Relaxed structures: RhPt3Sb8

One point defect at a time was put into RhPt3Sb8: Sb vacancy (next to 3 Pt and 1 Sb); Pt vacancy. The perfect cell has 24 atoms. Its lattice was held, and the atoms relaxed.

RhPt3Sb8 (R-3), relaxed in WC (SIESTA):
{"group": "R-3", "cell": {"a": 9.192, "c": 11.248}, "sites": [["Pt", "9e", 0, 0.5, 0], ["Rh", "3a", 0, 0, 0], ["Sb", "6c", 0, 0, 0.3745], ["Sb", "18f", 0.0004, 0.7542, 0.1227]]}

A neutral Sb vacancy (next to 3 Pt and 1 Sb) in RhPt3Sb8 (R-3), 24-atom cell, relaxed in r2SCAN (VASP):
{"group": "R3", "cell": {"a": 9.183, "c": 22.407}, "sites": [["Pt", "9b", 0.0044, 0.5016, 0.9991], ["Pt", "9b", 0.0117, 0.5084, 0.4992], ["Rh", "3a", 0, 0, 0.001], ["Rh", "3a", 0, 0, 0.5013], ["Sb", "3a", 0, 0, 0.3132], ["Sb", "3a", 0, 0, 0.6854], ["Sb", "3a", 0, 0, 0.8124], ["Sb", "9b", 0.0002, 0.243, 0.0639], ["Sb", "9b", 0.0011, 0.757, 0.4387], ["Sb", "9b", 0.0846, 0.4129, 0.2268], ["Sb", "9b", 0.0927, 0.6719, 0.6055]]}

A neutral Sb vacancy (next to 3 Pt and 1 Sb) in RhPt3Sb8 (R-3), 24-atom cell, relaxed in PBEsol (VASP):
{"group": "R3", "cell": {"a": 9.118, "c": 22.253}, "sites": [["Pt", "9b", 0.0037, 0.5008, 0.9994], ["Pt", "9b", 0.0093, 0.5078, 0.4996], ["Rh", "3a", 0, 0, 0.001], ["Rh", "3a", 0, 0, 0.5014], ["Sb", "3a", 0, 0, 0.3101], ["Sb", "3a", 0, 0, 0.6853], ["Sb", "3a", 0, 0, 0.8133], ["Sb", "9b", 0.0027, 0.7584, 0.4388], ["Sb", "9b", 0.0856, 0.412, 0.2266], ["Sb", "9b", 0.0909, 0.4232, 0.7304], ["Sb", "9b", 0.0919, 0.6709, 0.6058]]}

A neutral Sb vacancy (next to 3 Pt and 1 Sb) in RhPt3Sb8 (R-3), 24-atom cell, relaxed in WC (SIESTA):
{"group": "R3", "cell": {"a": 9.192, "c": 22.496}, "sites": [["Pt", "9b", 0.0033, 0.5003, 0.9999], ["Pt", "9b", 0.0074, 0.5076, 0.5001], ["Rh", "3a", 0, 0, 0.0011], ["Rh", "3a", 0, 0, 0.5016], ["Sb", "3a", 0, 0, 0.3037], ["Sb", "3a", 0, 0, 0.6863], ["Sb", "3a", 0, 0, 0.8134], ["Sb", "9b", 0.0027, 0.7592, 0.4386], ["Sb", "9b", 0.0857, 0.4118, 0.2271], ["Sb", "9b", 0.0908, 0.4236, 0.7308], ["Sb", "9b", 0.0914, 0.6715, 0.6059]]}

A neutral Pt vacancy in RhPt3Sb8 (R-3), 24-atom cell, relaxed in r2SCAN (VASP):
23
Lattice="4.5913 -2.6508 7.4689 -4.5913 -2.6508 7.4689 0 -5.3016 -7.4689" pbc="T T T"
Sb 0.065 -5.214 -3.343
Sb -0.005 -5.299 -0.491
Pt -2.296 -3.976 0
Pt 2.296 -3.976 0
Rh 0 0 0
Sb 2.326 -7.958 1.387
Sb -3.496 -6.028 1.359
Sb 1.124 -1.966 1.382
Sb 2.267 -5.256 2.331
Sb -1.128 -7.265 2.36
Sb -1.131 -3.335 2.36
Rh 0 -5.302 3.734
Pt -2.296 -1.325 3.734
Pt 2.296 -1.325 3.734
Sb 1.131 -7.268 5.109
Sb -2.267 -5.348 5.137
Sb 1.128 -3.338 5.109
Sb -1.124 -8.638 6.087
Sb 3.496 -4.575 6.11
Sb -2.326 -2.645 6.082
Pt 0 -2.651 7.469
Sb 0.005 -5.304 7.96
Sb -0.065 -5.39 10.812

A neutral Pt vacancy in RhPt3Sb8 (R-3), 24-atom cell, relaxed in PBEsol (VASP):
23
Lattice="4.5588 -2.632 7.4177 -4.5588 -2.632 7.4177 0 -5.2641 -7.4177" pbc="T T T"
Sb 0.053 -5.15 -3.344
Sb -0.004 -5.261 -0.481
Pt -2.279 -3.948 0
Pt 2.279 -3.948 0
Rh 0 0 0
Sb 2.313 -7.909 1.371
Sb -3.511 -5.96 1.385
Sb 1.125 -1.943 1.368
Sb -1.116 -7.213 2.346
Sb 2.284 -5.205 2.348
Sb -1.129 -3.319 2.346
Rh 0 -5.264 3.709
Pt -2.279 -1.316 3.709
Pt 2.279 -1.316 3.709
Sb 1.129 -7.209 5.071
Sb -2.284 -5.323 5.07
Sb 1.116 -3.315 5.072
Sb 3.511 -4.568 6.032
Sb -2.313 -2.62 6.046
Sb -1.125 -8.585 6.05
Pt 0 -2.632 7.418
Sb 0.004 -5.268 7.898
Sb -0.053 -5.378 10.762

A neutral Pt vacancy in RhPt3Sb8 (R-3), 24-atom cell, relaxed in WC (SIESTA):
23
Lattice="4.5959 -2.6534 7.4988 -4.5959 -2.6534 7.4988 0 -5.3069 -7.4988" pbc="T T T"
Sb 0.053 -5.183 -3.371
Sb -0.004 -5.304 -0.493
Pt -2.298 -3.98 0
Pt 2.298 -3.98 0
Rh 0 0 0
Sb 2.334 -7.973 1.389
Sb -3.536 -6.01 1.411
Sb 1.134 -1.957 1.385
Sb -1.124 -7.272 2.368
Sb 2.299 -5.255 2.368
Sb -1.132 -3.344 2.366
Rh 0 -5.307 3.749
Pt -2.298 -1.327 3.749
Pt 2.298 -1.327 3.749
Sb 1.132 -7.27 5.133
Sb -2.299 -5.359 5.131
Sb 1.124 -3.342 5.13
Sb -1.134 -8.657 6.114
Sb 3.536 -4.604 6.088
Sb -2.334 -2.64 6.11
Pt 0 -2.653 7.499
Sb 0.004 -5.31 7.992
Sb -0.053 -5.43 10.87
